Relaxed structures: Pm-3m NbIr3(100) on Pm-3m BaZrO3(100)

5 cells of NbIr3(100) on 4 of BaZrO3(100), with [02-1] along [010]; the film is strained by −3.5% and −3.5% in the plane and +2.6% along its normal. The learned potential PET-MAD placed the film on the substrate, for up to three pairs of terminations. DFT then relaxed up to 6 Å on each side of the interface, with the rest of the substrate held and the rest of the film rigid, and the same atoms of each slab alone.

The interface (20 Ba, 45 Ir, 15 Nb, 60 O and 20 Zr atoms), relaxed in r2SCAN+rVV10:
160
Lattice="8.3894 0 0 0 8.3894 0 0 0 44.8" pbc="T T F"
O 2.089 2.092 6.809
O 6.283 2.092 6.809
O 2.089 6.287 6.809
O 6.283 6.287 6.809
Ba 0.007 0.002 6.959
Ba 4.201 0.002 6.959
Ba 0.007 4.197 6.959
Ba 4.201 4.197 6.959
Zr 2.098 2.097 8.851
O 4.193 2.091 8.877
Zr 6.293 2.097 8.851
O 8.388 2.091 8.877
O 2.095 4.192 8.877
O 6.29 4.192 8.877
Zr 2.098 6.291 8.851
O 4.193 6.285 8.877
Zr 6.293 6.291 8.851
O 8.388 6.285 8.877
O 2.095 8.387 8.877
O 6.29 8.387 8.877
Ba 0 -0.001 11.024
Ba 4.195 -0.001 11.024
O 2.097 2.096 11.002
O 6.292 2.096 11.002
Ba 0 4.194 11.024
Ba 4.195 4.194 11.024
O 2.097 6.29 11.002
O 6.292 6.29 11.002
O 2.097 0 13.091
O 6.292 0 13.091
O 0 2.097 13.091
Zr 2.097 2.097 13.091
O 4.195 2.097 13.091
Zr 6.292 2.097 13.091
O 2.097 4.195 13.091
O 6.292 4.195 13.091
O 0 6.292 13.091
Zr 2.097 6.292 13.091
O 4.195 6.292 13.091
Zr 6.292 6.292 13.091
Ba 0 0 15.188
Ba 4.195 0 15.188
O 2.097 2.097 15.188
O 6.292 2.097 15.188
Ba 0 4.195 15.188
Ba 4.195 4.195 15.188
O 2.097 6.292 15.188
O 6.292 6.292 15.188
O 2.097 0 17.286
O 6.292 0 17.286
O 0 2.097 17.286
Zr 2.097 2.097 17.286
O 4.195 2.097 17.286
Zr 6.292 2.097 17.286
O 2.097 4.195 17.286
O 6.292 4.195 17.286
O 0 6.292 17.286
Zr 2.097 6.292 17.286
O 4.195 6.292 17.286
Zr 6.292 6.292 17.286
Ba 0 0 19.383
Ba 4.195 0 19.383
O 2.097 2.097 19.383
O 6.292 2.097 19.383
Ba 0 4.195 19.383
Ba 4.195 4.195 19.383
O 2.097 6.292 19.383
O 6.292 6.292 19.383
O 2.131 8.382 21.346
O 4.197 2.163 21.369
O 6.252 0.002 21.495
O 0.003 2.063 21.542
Zr 2.113 2.071 21.466
Zr 6.285 2.095 21.476
O 2.055 4.188 21.543
O 6.339 4.205 21.453
O 4.198 6.246 21.49
Zr 2.101 6.314 21.474
Zr 6.292 6.305 21.481
O 8.385 6.333 21.454
O 2.323 1.785 23.549
Ba 4.232 4.168 23.469
Ba 8.38 4.274 23.467
O 6.077 2.134 23.577
O 2.067 6.471 23.58
Ba 0.007 8.388 23.594
Ba 4.215 8.379 23.628
O 6.295 6.288 23.656
O 8.387 2.229 25.011
O 2.198 4.122 25.006
Zr 1.972 2.175 25.522
Zr 6.358 2.15 25.651
Zr 2.08 6.164 25.653
O 4.216 1.66 25.826
Zr 6.246 6.299 25.812
O 6.724 0.055 25.901
O 5.682 4.175 25.858
O 8.365 5.763 25.898
O 4.101 6.796 25.865
O 1.595 8.254 25.853
Nb 7.024 0.346 28.009
Ir 4.455 1.399 27.973
Nb 5.326 3.954 27.968
Nb 0.2 5.391 27.962
Nb 3.816 7.12 27.998
Ir 1.234 8.075 27.984
Ir 7.8 2.935 28.217
Ir 2.763 4.706 28.207
Nb 1.913 2.228 28.401
Ir 6.195 6.321 28.366
Ir 2.826 0.451 30.099
Ir 0.275 1.278 30.15
Ir 6.147 2.139 30.122
Ir 3.68 2.99 30.14
Ir 1.965 6.369 30.116
Ir 7.888 7.193 30.136
Ir 5.318 8.066 30.108
Ir 1.114 3.854 30.186
Ir 7.005 4.641 30.188
Ir 4.464 5.51 30.163
Nb 6.998 0.473 32.142
Ir 4.483 1.31 32.134
Nb 1.975 2.149 32.125
Nb 5.327 3.824 32.148
Ir 2.803 4.677 32.144
Ir 6.162 6.353 32.124
Nb 3.641 7.183 32.14
Ir 1.138 8.027 32.142
Ir 7.834 2.979 32.156
Nb 0.29 5.518 32.155
Ir 2.808 0.473 34.133
Ir 0.29 1.313 34.132
Ir 6.163 2.151 34.133
Ir 3.646 2.991 34.132
Ir 1.13 3.829 34.133
Ir 7.002 4.668 34.132
Ir 4.486 5.507 34.133
Ir 1.968 6.346 34.132
Ir 7.841 7.185 34.133
Ir 5.324 8.024 34.132
Ir 4.485 1.312 36.136
Ir 7.841 2.99 36.136
Ir 2.807 4.668 36.136
Ir 6.163 6.346 36.136
Ir 1.13 8.024 36.136
Nb 7.002 0.473 36.178
Nb 1.968 2.151 36.178
Nb 5.324 3.829 36.178
Nb 0.29 5.506 36.178
Nb 3.646 7.184 36.178
Ir 2.811 0.472 38.044
Ir 0.292 1.312 38.044
Ir 6.166 2.15 38.044
Ir 3.648 2.989 38.044
Ir 1.133 3.828 38.044
Ir 7.003 4.667 38.044
Ir 4.488 5.505 38.044
Ir 1.97 6.345 38.044
Ir 7.844 7.183 38.044
Ir 5.325 8.023 38.044

The strained slab of Pm-3m NbIr3(100) alone (45 Ir and 15 Nb atoms), relaxed in r2SCAN+rVV10:
60
Lattice="8.3894 0 0 0 8.3894 0 0 0 23.04" pbc="T T F"
Nb 7.032 0.457 6.498
Nb 1.998 2.135 6.498
Nb 5.353 3.813 6.498
Nb 0.32 5.49 6.498
Nb 3.676 7.168 6.498
Ir 4.514 1.295 6.641
Ir 7.87 2.973 6.641
Ir 2.837 4.651 6.641
Ir 6.192 6.329 6.641
Ir 1.159 8.007 6.641
Ir 2.837 0.457 8.57
Ir 0.32 1.296 8.57
Ir 6.192 2.135 8.57
Ir 3.676 2.974 8.57
Ir 1.159 3.812 8.57
Ir 7.031 4.651 8.57
Ir 4.514 5.49 8.57
Ir 1.998 6.329 8.57
Ir 7.87 7.168 8.57
Ir 5.353 8.007 8.57
Nb 7.031 0.457 10.562
Ir 4.514 1.296 10.564
Nb 1.998 2.135 10.562
Ir 7.87 2.974 10.564
Nb 5.353 3.812 10.562
Ir 2.837 4.651 10.564
Nb 0.32 5.49 10.562
Ir 6.192 6.329 10.564
Nb 3.675 7.168 10.562
Ir 1.159 8.007 10.564
Ir 2.837 0.456 12.556
Ir 0.319 1.296 12.555
Ir 6.193 2.134 12.556
Ir 3.675 2.974 12.555
Ir 1.159 3.812 12.556
Ir 7.031 4.652 12.555
Ir 4.515 5.49 12.556
Ir 1.997 6.33 12.555
Ir 7.87 7.168 12.556
Ir 5.353 8.008 12.555
Nb 7.031 0.456 14.6
Ir 4.514 1.295 14.559
Nb 1.997 2.134 14.6
Ir 7.87 2.973 14.559
Nb 5.353 3.812 14.6
Ir 2.836 4.651 14.559
Nb 0.32 5.49 14.6
Ir 6.192 6.329 14.559
Nb 3.675 7.168 14.6
Ir 1.159 8.007 14.559
Ir 2.84 0.455 16.467
Ir 0.321 1.295 16.467
Ir 6.195 2.133 16.467
Ir 3.677 2.973 16.467
Ir 1.162 3.811 16.467
Ir 7.032 4.651 16.467
Ir 4.518 5.489 16.467
Ir 1.999 6.329 16.467
Ir 7.873 7.167 16.467
Ir 5.355 8.006 16.467

The interface (20 Ba, 45 Ir, 15 Nb, 60 O and 20 Zr atoms), relaxed in r2SCAN+rVV10:
160
Lattice="8.3894 0 0 0 8.3894 0 0 0 44.8" pbc="T T F"
O 2.089 2.092 6.888
O 6.283 2.092 6.888
O 2.089 6.287 6.888
O 6.283 6.287 6.888
Ba 0.007 0.002 7.038
Ba 4.201 0.002 7.038
Ba 0.007 4.197 7.038
Ba 4.201 4.197 7.038
Zr 2.098 2.097 8.93
Zr 6.293 2.097 8.93
Zr 2.098 6.291 8.93
Zr 6.293 6.291 8.93
O 4.193 2.091 8.956
O 8.388 2.091 8.956
O 2.095 4.192 8.956
O 6.29 4.192 8.956
O 4.193 6.285 8.956
O 8.388 6.285 8.956
O 2.095 8.387 8.956
O 6.29 8.387 8.956
Ba 0 -0.001 11.103
Ba 4.195 -0.001 11.103
O 2.097 2.096 11.081
O 6.292 2.096 11.081
Ba 0 4.194 11.103
Ba 4.195 4.194 11.103
O 2.097 6.29 11.081
O 6.292 6.29 11.081
O 2.097 0 13.17
O 6.292 0 13.17
O 0 2.097 13.17
Zr 2.097 2.097 13.17
O 4.195 2.097 13.17
Zr 6.292 2.097 13.17
O 2.097 4.195 13.17
O 6.292 4.195 13.17
O 0 6.292 13.17
Zr 2.097 6.292 13.17
O 4.195 6.292 13.17
Zr 6.292 6.292 13.17
Ba 0 0 15.268
Ba 4.195 0 15.268
O 2.097 2.097 15.268
O 6.292 2.097 15.268
Ba 0 4.195 15.268
Ba 4.195 4.195 15.268
O 2.097 6.292 15.268
O 6.292 6.292 15.268
O 2.097 0 17.365
O 6.292 0 17.365
O 0 2.097 17.365
Zr 2.097 2.097 17.365
O 4.195 2.097 17.365
Zr 6.292 2.097 17.365
O 2.097 4.195 17.365
O 6.292 4.195 17.365
O 0 6.292 17.365
Zr 2.097 6.292 17.365
O 4.195 6.292 17.365
Zr 6.292 6.292 17.365
Ba 0 0 19.462
Ba 4.195 0 19.462
O 2.097 2.097 19.462
O 6.292 2.097 19.462
Ba 0 4.195 19.462
Ba 4.195 4.195 19.462
O 2.097 6.292 19.462
O 6.292 6.292 19.462
O 0.002 2.025 21.547
Zr 2.098 2.098 21.542
O 4.193 2.17 21.546
O 6.365 4.197 21.547
Zr 6.292 6.293 21.542
O 6.22 8.388 21.546
O 2.169 0 21.552
Zr 6.292 2.098 21.564
O 2.026 4.195 21.552
O 4.195 6.221 21.552
Zr 2.098 6.292 21.562
O 0 6.364 21.552
Ba -0.001 0 23.64
Ba 4.195 0.003 23.64
Ba 0 4.195 23.639
Ba 4.197 4.195 23.639
O 2.099 2.098 23.655
O 6.292 2.097 23.664
O 2.097 6.293 23.677
O 6.293 6.293 23.655
O 6.724 0.004 25.744
O 4.199 1.669 25.744
Zr 2.098 2.099 25.725
O 8.388 2.529 25.744
O 2.543 4.207 25.739
O 5.863 4.193 25.743
O 0.012 5.849 25.74
Zr 6.292 6.293 25.725
O 4.184 6.737 25.739
O 1.655 8.379 25.739
Zr 6.293 2.098 25.775
Zr 2.098 6.293 25.769
Ir 7.073 0.363 27.967
Ir 4.558 1.321 27.967
Ir 8.031 2.877 27.967
Ir 5.516 3.836 27.967
Ir 2.934 4.55 27.979
Ir 0.356 5.46 27.978
Ir 3.844 7.128 27.978
Ir 1.266 8.038 27.978
Ir 2.1 2.099 28.265
Ir 6.295 6.294 28.265
Nb 2.1 6.294 29.802
Nb 0.369 1.246 29.942
Ir 6.295 2.099 29.943
Nb 3.83 2.952 29.943
Nb 7.147 4.563 29.942
Nb 5.441 8.024 29.942
Ir 2.949 0.368 30.003
Ir 1.25 3.83 30.003
Ir 4.564 5.444 30.003
Ir 8.026 7.143 30.003
Ir 2.1 2.099 31.949
Ir 6.295 6.294 31.949
Ir 7.129 0.418 31.981
Ir 4.613 1.264 31.981
Ir 7.976 2.934 31.981
Ir 5.46 3.78 31.981
Ir 2.929 4.614 31.992
Ir 0.42 5.465 31.992
Ir 3.779 7.122 31.992
Ir 1.271 7.973 31.993
Nb 0.422 1.261 33.947
Nb 3.778 2.939 33.947
Nb 7.134 4.617 33.947
Nb 2.1 6.294 33.947
Nb 5.456 7.972 33.947
Ir 2.938 0.42 33.982
Ir 6.294 2.098 33.982
Ir 1.26 3.776 33.982
Ir 4.616 5.454 33.982
Ir 7.972 7.132 33.982
Ir 7.134 0.42 35.97
Ir 4.618 1.258 35.972
Ir 2.1 2.098 35.97
Ir 7.974 2.936 35.972
Ir 5.456 3.776 35.97
Ir 2.94 4.614 35.972
Ir 0.423 5.454 35.97
Ir 6.296 6.292 35.972
Ir 3.778 7.132 35.97
Ir 1.262 7.97 35.972
Ir 2.94 0.42 37.904
Ir 6.295 2.098 37.904
Ir 1.262 3.776 37.904
Ir 4.618 5.454 37.904
Ir 7.973 7.132 37.904
Nb 0.427 1.26 37.982
Nb 3.783 2.938 37.982
Nb 7.138 4.616 37.982
Nb 2.105 6.294 37.982
Nb 5.46 7.972 37.982

The strained slab of Pm-3m NbIr3(100) alone (45 Ir and 15 Nb atoms), relaxed in r2SCAN+rVV10:
60
Lattice="8.3894 0 0 0 8.3894 0 0 0 23.04" pbc="T T F"
Ir 7.136 0.425 6.549
Ir 4.619 1.264 6.549
Ir 2.102 2.103 6.549
Ir 7.975 2.942 6.549
Ir 5.458 3.781 6.549
Ir 2.941 4.62 6.549
Ir 0.424 5.459 6.549
Ir 6.297 6.298 6.549
Ir 3.78 7.137 6.549
Ir 1.263 7.976 6.549
Nb 0.424 1.264 8.373
Nb 3.78 2.942 8.373
Nb 7.136 4.62 8.373
Nb 2.102 6.298 8.373
Nb 5.458 7.976 8.373
Ir 2.941 0.425 8.5
Ir 6.297 2.103 8.5
Ir 1.263 3.781 8.5
Ir 4.619 5.459 8.5
Ir 7.975 7.137 8.5
Ir 7.136 0.425 10.466
Ir 4.619 1.264 10.466
Ir 2.102 2.103 10.466
Ir 7.975 2.942 10.466
Ir 5.458 3.781 10.466
Ir 2.941 4.62 10.466
Ir 0.424 5.459 10.466
Ir 6.297 6.298 10.466
Ir 3.78 7.137 10.466
Ir 1.263 7.976 10.466
Nb 0.424 1.265 12.435
Nb 3.78 2.943 12.435
Nb 7.136 4.621 12.435
Nb 2.102 6.299 12.435
Nb 5.458 7.977 12.435
Ir 2.941 0.425 12.47
Ir 6.296 2.103 12.47
Ir 1.263 3.78 12.47
Ir 4.619 5.458 12.47
Ir 7.974 7.136 12.47
Ir 7.136 0.424 14.458
Ir 4.62 1.262 14.459
Ir 2.103 2.102 14.458
Ir 7.976 2.94 14.459
Ir 5.458 3.78 14.458
Ir 2.942 4.618 14.459
Ir 0.425 5.458 14.458
Ir 6.298 6.296 14.459
Ir 3.781 7.136 14.458
Ir 1.265 7.974 14.459
Ir 2.942 0.424 16.392
Ir 6.298 2.102 16.392
Ir 1.264 3.78 16.392
Ir 4.62 5.458 16.392
Ir 7.976 7.136 16.392
Nb 0.429 1.265 16.47
Nb 3.785 2.942 16.47
Nb 7.141 4.62 16.47
Nb 2.107 6.298 16.47
Nb 5.463 7.976 16.47

The interface (20 Ba, 45 Ir, 15 Nb, 60 O and 20 Zr atoms), relaxed in r2SCAN+rVV10:
160
Lattice="8.3894 0 0 0 8.3894 0 0 0 44.8" pbc="T T F"
O 0.002 2.095 6.683
Zr 2.095 2.093 6.711
O 4.197 2.095 6.683
Zr 6.29 2.093 6.711
O 2.101 4.192 6.684
O 6.295 4.192 6.684
O 0.002 6.289 6.683
Zr 2.095 6.288 6.711
O 4.197 6.289 6.683
Zr 6.29 6.288 6.711
O 2.101 8.387 6.684
O 6.295 8.387 6.684
Ba 4.193 4.192 8.618
Ba 8.387 4.192 8.618
Ba 4.193 8.387 8.618
Ba 8.387 8.387 8.618
O 2.1 2.096 8.694
O 6.294 2.096 8.694
O 2.1 6.29 8.694
O 6.294 6.29 8.694
O 0.001 2.095 10.804
Zr 2.095 2.096 10.814
O 4.196 2.095 10.804
Zr 6.29 2.096 10.814
O 2.1 4.194 10.806
O 6.295 4.194 10.806
O 0.001 6.289 10.804
Zr 2.095 6.291 10.814
O 4.196 6.289 10.804
Zr 6.29 6.291 10.814
O 2.1 8.388 10.806
O 6.295 8.388 10.806
Ba 0 0 12.889
Ba 4.195 0 12.889
O 2.097 2.097 12.889
O 6.292 2.097 12.889
Ba 0 4.195 12.889
Ba 4.195 4.195 12.889
O 2.097 6.292 12.889
O 6.292 6.292 12.889
O 2.097 0 14.986
O 6.292 0 14.986
O 0 2.097 14.986
Zr 2.097 2.097 14.986
O 4.195 2.097 14.986
Zr 6.292 2.097 14.986
O 2.097 4.195 14.986
O 6.292 4.195 14.986
O 0 6.292 14.986
Zr 2.097 6.292 14.986
O 4.195 6.292 14.986
Zr 6.292 6.292 14.986
Ba 0 0 17.084
Ba 4.195 0 17.084
O 2.097 2.097 17.084
O 6.292 2.097 17.084
Ba 0 4.195 17.084
Ba 4.195 4.195 17.084
O 2.097 6.292 17.084
O 6.292 6.292 17.084
O 2.097 0 19.181
O 6.292 0 19.181
O 0 2.097 19.181
Zr 2.097 2.097 19.181
O 4.195 2.097 19.181
Zr 6.292 2.097 19.181
O 2.097 4.195 19.181
O 6.292 4.195 19.181
O 0 6.292 19.181
Zr 2.097 6.292 19.181
O 4.195 6.292 19.181
Zr 6.292 6.292 19.181
Ba 4.195 0 21.247
Ba 0.001 0 21.26
O 2.042 2.115 21.281
O 6.31 2.154 21.28
Ba 0.001 4.195 21.265
Ba 4.195 4.196 21.26
O 2.081 6.237 21.281
O 6.349 6.276 21.28
O 6.328 0.026 23.242
O 4.172 2.133 23.243
O 4.221 6.259 23.243
O 2.064 8.366 23.243
Zr 2.078 2.084 23.371
Zr 6.279 2.119 23.371
O 8.369 2.139 23.428
O 2.059 4.174 23.428
O 6.333 4.218 23.427
O 0.023 6.254 23.428
Zr 2.113 6.273 23.372
Zr 6.314 6.308 23.371
Ba 4.197 0.002 25.084
Ba 0.002 0.003 25.324
Ba 4.196 4.196 25.324
Ba 0 4.195 25.407
O 2.138 1.822 25.51
O 6.018 2.062 25.509
O 2.377 6.332 25.51
O 6.257 6.571 25.509
Nb 2.143 1.6 27.565
Nb 5.795 2.059 27.565
Nb 2.6 6.336 27.564
Nb 6.255 6.794 27.564
Ir 4.2 0.002 28.22
Ir 7.994 1.352 28.305
Ir 2.854 3.798 28.305
Ir 5.546 4.598 28.304
Ir 0.404 7.05 28.303
Nb 0.006 4.199 28.46
Ir 5.871 0.849 30.239
Ir 3.357 1.674 30.239
Ir 5.046 6.724 30.24
Ir 2.531 7.549 30.24
Ir 0.921 2.538 30.266
Ir 6.735 3.285 30.265
Ir 1.668 5.114 30.267
Ir 7.482 5.861 30.266
Ir 0.006 0.005 30.45
Ir 4.201 4.199 30.451
Nb 1.71 0.833 32.245
Nb 5.029 2.496 32.245
Nb 0.006 4.199 32.203
Nb 3.373 5.903 32.246
Nb 6.692 7.566 32.245
Ir 4.201 0.005 32.263
Ir 7.554 1.696 32.295
Ir 2.51 3.357 32.295
Ir 5.892 5.041 32.295
Ir 0.848 6.703 32.295
Ir 0.006 0.005 34.278
Ir 5.879 0.843 34.278
Ir 3.362 1.683 34.278
Ir 0.846 2.521 34.278
Ir 6.718 3.361 34.278
Ir 4.201 4.199 34.278
Ir 1.684 5.039 34.278
Ir 7.557 5.877 34.278
Ir 5.04 6.716 34.278
Ir 2.523 7.555 34.278
Ir 4.201 0.004 36.281
Nb 1.684 0.843 36.323
Ir 7.557 1.682 36.281
Nb 5.04 2.521 36.323
Ir 2.523 3.36 36.281
Nb 0.006 4.199 36.323
Ir 5.879 5.038 36.281
Nb 3.362 5.877 36.323
Ir 0.845 6.716 36.281
Nb 6.718 7.554 36.323
Ir 0.008 0.004 38.19
Ir 5.882 0.842 38.19
Ir 3.364 1.682 38.19
Ir 0.848 2.52 38.19
Ir 6.719 3.36 38.19
Ir 4.204 4.198 38.19
Ir 1.686 5.038 38.19
Ir 7.56 5.876 38.19
Ir 5.041 6.715 38.19
Ir 2.526 7.553 38.19
